Relaxed structures from a DFT study of interstitial O at the (131) twin boundary in C54 TiSi2

They can include metastable forms and reference structures, such as a clean host or a free molecule. Learned potentials proposed many of the starting structures, and made any amorphous part.

A slab (OSi96Ti48), relaxed in r2SCAN with the first 24 atoms held:
145
Lattice="6.2638 7.4844 0 -3.5063 7.4844 0 0 0 38.73" pbc="T T F"
Si 1.315 4.378 17.936
Si 2.694 11.862 17.936
Ti 0.093 6.913 18.009
Ti 4.978 6.913 18.009
Si -1.007 9.375 18.069
Si 3.877 9.375 18.069
Si -2.359 6.437 18.291
Si 2.526 6.437 18.291
Si 0.026 1.689 18.4
Si 1.405 9.173 18.4
Ti -1.11 4.064 18.481
Ti 0.269 11.548 18.481
Ti 1.395 2.971 20.236
Si 0.334 5.364 20.227
Ti 2.774 10.455 20.236
Si 1.713 12.848 20.227
Si -0.907 8.068 20.274
Si 3.978 8.069 20.274
Si 0.205 0.783 20.758
Ti -2.143 5.876 20.789
Ti 2.742 5.876 20.789
Si 1.584 8.267 20.758
Si -1.062 3.403 20.951
Si 0.317 10.887 20.951
O -0.023 2.481 5.636
Ti -0.085 4.366 6.519
Si -1.225 6.951 6.462
Si 3.616 6.992 6.541
Si 2.467 9.438 6.47
Ti 1.343 11.965 6.52
Si 1.254 1.919 6.576
Si 1.173 6.646 6.986
Ti 4.958 9.179 7.016
Si 2.576 14.111 7.029
Si 2.408 4.041 7.103
Ti 0.088 9.109 7.115
Si 3.722 11.52 7.196
Si -1.227 5.56 8.688
Si 3.658 5.555 8.697
Si -0.047 2.968 8.844
Ti -2.424 7.979 8.761
Ti 2.452 7.972 8.771
Si 1.344 10.462 8.812
Ti 1.214 5.13 9.311
Si -1.113 10.132 9.296
Si 3.757 10.121 9.318
Ti 2.587 12.618 9.321
Si 0.026 7.59 9.383
Si 4.912 7.604 9.368
Si -0.064 1.492 11.051
Ti -1.229 3.967 11.071
Si -2.405 6.454 11.099
Si 2.476 6.452 11.098
Si 1.312 8.971 11.059
Ti 0.147 11.457 11.073
Si 0.04 6.114 11.606
Si 4.924 6.118 11.608
Ti -1.123 8.592 11.648
Ti 3.761 8.589 11.648
Si 1.213 3.585 11.664
Si 2.59 11.07 11.658
Si 2.487 4.99 13.309
Si 3.867 12.472 13.308
Ti 1.311 7.46 13.362
Ti 6.196 7.461 13.361
Si 0.149 9.935 13.395
Si 5.03 9.935 13.394
Si 1.214 2.11 13.898
Ti 0.048 4.59 13.93
Si 2.593 9.593 13.9
Ti 1.427 12.076 13.929
Si -1.13 7.068 13.966
Si 3.755 7.069 13.968
Ti 2.489 3.461 15.626
Si 0.142 8.465 15.633
Si 5.027 8.467 15.632
Ti 3.868 10.946 15.625
Si 1.338 5.948 15.657
Si 2.717 13.432 15.658
Si 0.043 3.075 16.224
Si -1.096 5.59 16.16
Si 3.789 5.589 16.16
Si 1.422 10.559 16.224
Ti -2.294 8.087 16.255
Ti 2.591 8.087 16.256
Ti 0.247 6.984 22.455
Ti 5.132 6.984 22.455
Si -0.931 9.443 22.499
Si 3.954 9.443 22.5
Si 1.446 4.512 22.565
Si 2.825 11.997 22.565
Ti 0.142 2.383 23.061
Si -1.002 4.841 23.062
Si 3.883 4.841 23.062
Si -2.202 7.376 23.123
Si 2.683 7.376 23.123
Ti 1.52 9.868 23.061
Ti 2.594 3.525 24.824
Si 1.421 5.994 24.792
Si 0.265 8.53 24.841
Si 5.15 8.53 24.842
Ti 3.972 11.01 24.824
Si 2.8 13.478 24.792
Si -2.18 8.864 25.34
Si 2.705 8.864 25.34
Si 0.153 3.91 25.412
Ti -1.021 6.393 25.377
Ti 3.864 6.393 25.377
Si 1.531 11.394 25.412
Si -1.116 2.517 27.073
Si -2.293 5.046 27.125
Si 2.592 5.046 27.125
Ti -3.457 7.522 27.082
Ti 1.428 7.522 27.082
Si 0.263 10.001 27.073
Si 0.148 5.388 27.642
Si 1.527 12.872 27.642
Ti 1.328 2.905 27.659
Si -1.017 7.914 27.689
Si 3.868 7.914 27.689
Ti 2.707 10.389 27.659
Si 0.065 1.582 29.442
Ti -1.116 4.064 29.435
Si -2.295 6.532 29.37
Si 2.59 6.532 29.37
Si 1.444 9.066 29.442
Ti 0.263 11.549 29.435
Ti 0.144 6.906 29.94
Ti 5.029 6.906 29.94
Si -0.979 9.384 29.92
Si 3.905 9.384 29.92
Si 1.332 4.482 30.039
Si 2.71 11.966 30.039
Si 0.065 2.945 31.633
Ti -2.28 8.079 31.645
Ti 2.605 8.079 31.645
Si 1.444 10.429 31.633
Si -1.158 5.633 31.718
Si 3.727 5.633 31.718
Ti 2.522 3.41 32.198
Si 1.284 5.926 32.206
Si 0.14 8.348 32.238
Si 5.025 8.348 32.238
Ti 3.901 10.895 32.198
Si 2.663 13.41 32.206

A slab (OSi96Ti48), relaxed in r2SCAN with the first 24 atoms held:
145
Lattice="6.2638 7.4844 0 -3.5063 7.4844 0 0 0 38.73" pbc="T T F"
Si 1.315 4.378 17.936
Si 2.694 11.862 17.936
Ti 0.093 6.913 18.009
Ti 4.978 6.913 18.009
Si -1.007 9.375 18.069
Si 3.877 9.375 18.069
Si -2.359 6.437 18.291
Si 2.526 6.437 18.291
Si 0.026 1.689 18.4
Si 1.405 9.173 18.4
Ti -1.11 4.064 18.481
Ti 0.269 11.548 18.481
Ti 1.395 2.971 20.236
Si 0.334 5.364 20.227
Ti 2.774 10.455 20.236
Si 1.713 12.848 20.227
Si -0.907 8.068 20.274
Si 3.978 8.069 20.274
Si 0.205 0.783 20.758
Ti -2.143 5.876 20.789
Ti 2.742 5.876 20.789
Si 1.584 8.267 20.758
Si -1.062 3.403 20.951
Si 0.317 10.887 20.951
Si 1.093 1.936 6.495
Ti -0.034 4.476 6.538
Si -1.267 6.989 6.533
Si 3.618 6.989 6.533
Si 2.472 9.42 6.495
Ti 1.345 11.96 6.538
Si 1.173 6.692 7.026
Si 2.552 14.176 7.026
Si 2.394 4.011 7.104
Ti 0.053 9.142 7.096
Ti 4.938 9.142 7.096
Si 3.773 11.496 7.104
Si -1.223 5.549 8.694
Si 3.662 5.549 8.694
Si -0.027 2.968 8.813
Ti -2.409 7.976 8.79
Ti 2.476 7.976 8.79
Si 1.352 10.452 8.813
Ti 1.215 5.13 9.306
Si -1.108 10.135 9.293
Si 3.777 10.135 9.293
Ti 2.594 12.615 9.306
Si 0.038 7.598 9.369
Si 4.923 7.598 9.369
Si -0.063 1.495 11.051
Ti -1.227 3.973 11.073
Si -2.404 6.454 11.095
Si 2.482 6.454 11.095
Si 1.316 8.979 11.051
Ti 0.152 11.458 11.074
Si 0.042 6.115 11.611
Si 4.927 6.115 11.611
Ti -1.122 8.591 11.649
Ti 3.763 8.592 11.649
Si 1.215 3.589 11.653
Si 2.594 11.073 11.653
Si 2.49 4.988 13.308
Si 3.869 12.472 13.308
Ti 1.314 7.462 13.361
Ti 6.199 7.462 13.361
Si 0.15 9.936 13.394
Si 5.035 9.936 13.394
Si 1.216 2.11 13.899
Ti 0.051 4.591 13.93
Si 2.595 9.594 13.899
Ti 1.429 12.076 13.93
Si -1.127 7.067 13.966
Si 3.758 7.067 13.966
Ti 2.49 3.461 15.626
Si 0.143 8.467 15.631
Si 5.028 8.467 15.631
Ti 3.869 10.945 15.626
Si 1.339 5.949 15.657
Si 2.718 13.433 15.657
Si 0.044 3.076 16.224
Si -1.095 5.59 16.16
Si 3.79 5.59 16.16
Si 1.423 10.56 16.224
Ti -2.293 8.087 16.256
Ti 2.592 8.088 16.255
Ti 0.247 6.984 22.454
Ti 5.132 6.984 22.455
Si -0.931 9.443 22.498
Si 3.954 9.443 22.499
Si 1.446 4.512 22.565
Si 2.825 11.996 22.565
Ti 0.141 2.383 23.06
Si -1.002 4.841 23.061
Si 3.883 4.842 23.062
Si -2.202 7.375 23.124
Si 2.683 7.377 23.125
Ti 1.52 9.867 23.061
Ti 2.593 3.524 24.821
Si 1.42 5.992 24.791
Si 0.264 8.527 24.841
Si 5.147 8.531 24.839
Ti 3.972 11.008 24.822
Si 2.799 13.477 24.794
Si -2.182 8.864 25.34
Si 2.704 8.865 25.347
Si 0.152 3.907 25.409
Ti -1.023 6.392 25.377
Ti 3.864 6.393 25.376
Si 1.531 11.394 25.413
Si -1.116 2.517 27.072
Si -2.291 5.049 27.129
Si 2.588 5.042 27.116
Ti -3.46 7.523 27.087
Ti 1.427 7.519 27.086
Si 0.263 10.004 27.066
Si 0.149 5.382 27.637
Si 1.525 12.877 27.645
Ti 1.328 2.905 27.663
Si -1.02 7.916 27.686
Si 3.866 7.916 27.689
Ti 2.711 10.396 27.67
Ti -1.115 4.057 29.424
Si -2.298 6.525 29.374
Si 2.606 6.527 29.373
Si 1.438 9.063 29.422
Ti 0.255 11.545 29.421
Si 0.065 1.598 29.46
Ti 0.158 6.91 29.9
Si -0.99 9.373 29.92
Si 3.901 9.373 29.913
Si 1.323 4.46 30.026
Ti 5.039 6.905 29.963
Si 2.708 11.955 30.047
Si 1.404 10.379 31.538
Ti -2.299 8.059 31.645
Si 0.059 2.953 31.709
Si -1.148 5.694 31.657
Ti 2.604 8.07 31.655
Si 3.797 5.591 31.782
Si 1.28 5.918 32.146
Ti 2.523 3.408 32.202
Si 0.118 8.298 32.259
Si 5.023 8.369 32.26
Ti 3.835 10.952 32.29
Si 2.664 13.497 32.488
O 3.031 12.177 33.455

A slab (OSi96Ti48), relaxed in r2SCAN with the first 24 atoms held:
145
Lattice="6.2638 7.4844 0 -3.5063 7.4844 0 0 0 38.73" pbc="T T F"
Si 1.315 4.378 17.936
Si 2.694 11.862 17.936
Ti 0.093 6.913 18.009
Ti 4.978 6.913 18.009
Si -1.007 9.375 18.069
Si 3.877 9.375 18.069
Si -2.359 6.437 18.291
Si 2.526 6.437 18.291
Si 0.026 1.689 18.4
Si 1.405 9.173 18.4
Ti -1.11 4.064 18.481
Ti 0.269 11.548 18.481
Ti 1.395 2.971 20.236
Si 0.334 5.364 20.227
Ti 2.774 10.455 20.236
Si 1.713 12.848 20.227
Si -0.907 8.068 20.274
Si 3.978 8.069 20.274
Si 0.205 0.783 20.758
Ti -2.143 5.876 20.789
Ti 2.742 5.876 20.789
Si 1.584 8.267 20.758
Si -1.062 3.403 20.951
Si 0.317 10.887 20.951
Si 1.091 1.933 6.495
Ti -0.035 4.473 6.539
Si -1.269 6.987 6.534
Si 3.616 6.987 6.534
Si 2.47 9.418 6.495
Ti 1.344 11.958 6.539
Si 1.171 6.689 7.026
Si 2.55 14.173 7.026
Si 2.393 4.009 7.105
Ti 0.052 9.139 7.096
Ti 4.937 9.139 7.096
Si 3.772 11.493 7.105
Si -1.224 5.546 8.695
Si 3.661 5.546 8.695
Si -0.028 2.966 8.813
Ti -2.41 7.974 8.791
Ti 2.475 7.974 8.791
Si 1.351 10.45 8.813
Ti 1.214 5.128 9.306
Si -1.109 10.132 9.293
Si 3.776 10.132 9.294
Ti 2.593 12.612 9.306
Si 0.036 7.596 9.37
Si 4.921 7.596 9.37
Si -0.064 1.493 11.052
Ti -1.228 3.971 11.074
Si -2.405 6.452 11.096
Si 2.48 6.452 11.096
Si 1.315 8.977 11.052
Ti 0.151 11.456 11.074
Si 0.041 6.113 11.612
Si 4.926 6.113 11.612
Ti -1.123 8.59 11.65
Ti 3.762 8.59 11.65
Si 1.214 3.587 11.654
Si 2.593 11.071 11.654
Si 2.489 4.986 13.308
Si 3.868 12.47 13.309
Ti 1.313 7.461 13.362
Ti 6.198 7.461 13.362
Si 0.149 9.934 13.394
Si 5.034 9.934 13.395
Si 1.215 2.109 13.899
Ti 0.05 4.59 13.931
Si 2.594 9.593 13.899
Ti 1.429 12.075 13.931
Si -1.128 7.066 13.967
Si 3.757 7.066 13.967
Ti 2.49 3.46 15.626
Si 0.142 8.466 15.631
Si 5.027 8.466 15.632
Ti 3.869 10.945 15.626
Si 1.339 5.948 15.658
Si 2.717 13.433 15.658
Si 0.043 3.075 16.224
Si -1.095 5.59 16.16
Si 3.79 5.59 16.16
Si 1.422 10.559 16.224
Ti -2.294 8.087 16.256
Ti 2.591 8.087 16.256
Ti 0.246 6.984 22.455
Ti 5.131 6.984 22.455
Si -0.931 9.443 22.498
Si 3.953 9.444 22.5
Si 1.445 4.513 22.565
Si 2.824 11.996 22.565
Ti 0.141 2.384 23.062
Si -1.003 4.841 23.061
Si 3.882 4.842 23.061
Si -2.202 7.375 23.123
Si 2.682 7.376 23.121
Ti 1.519 9.868 23.061
Ti 2.592 3.527 24.823
Si 1.419 5.995 24.789
Si 0.265 8.528 24.84
Si 5.149 8.531 24.84
Ti 3.972 11.013 24.827
Si 2.799 13.48 24.792
Si -2.18 8.865 25.34
Si 2.703 8.865 25.339
Si 0.153 3.912 25.411
Ti -1.023 6.394 25.378
Ti 3.862 6.395 25.375
Si 1.529 11.396 25.411
Si -1.113 2.522 27.074
Si 2.586 5.046 27.12
Si -2.296 5.054 27.13
Ti -3.455 7.524 27.083
Ti 1.425 7.523 27.082
Si 0.26 10.002 27.069
Si 0.143 5.386 27.642
Si 1.517 12.88 27.637
Ti 1.33 2.904 27.657
Si -1.019 7.916 27.692
Si 3.868 7.917 27.678
Ti 2.706 10.391 27.654
Si 0.061 1.589 29.436
Si -2.3 6.535 29.378
Si 2.588 6.535 29.354
Si 1.432 9.075 29.433
Ti 0.257 11.546 29.425
Ti -1.114 4.066 29.456
Ti 0.145 6.908 29.939
Si -0.985 9.384 29.919
Si 3.882 9.393 29.893
Si 1.337 4.488 30.028
Ti 5.025 6.917 29.965
Si 2.708 11.936 29.962
Si 0.068 2.968 31.65
Ti 2.589 8.073 31.621
Si 1.436 10.434 31.628
Si -1.15 5.63 31.705
Si 3.687 5.626 31.684
Ti -2.285 8.068 31.672
Ti 2.519 3.415 32.198
Si 1.286 5.926 32.206
Si 0.128 8.363 32.232
Si 4.986 8.417 32.231
Ti 3.88 10.921 32.198
Si 2.61 13.319 32.229
O 6.139 7.389 33.12
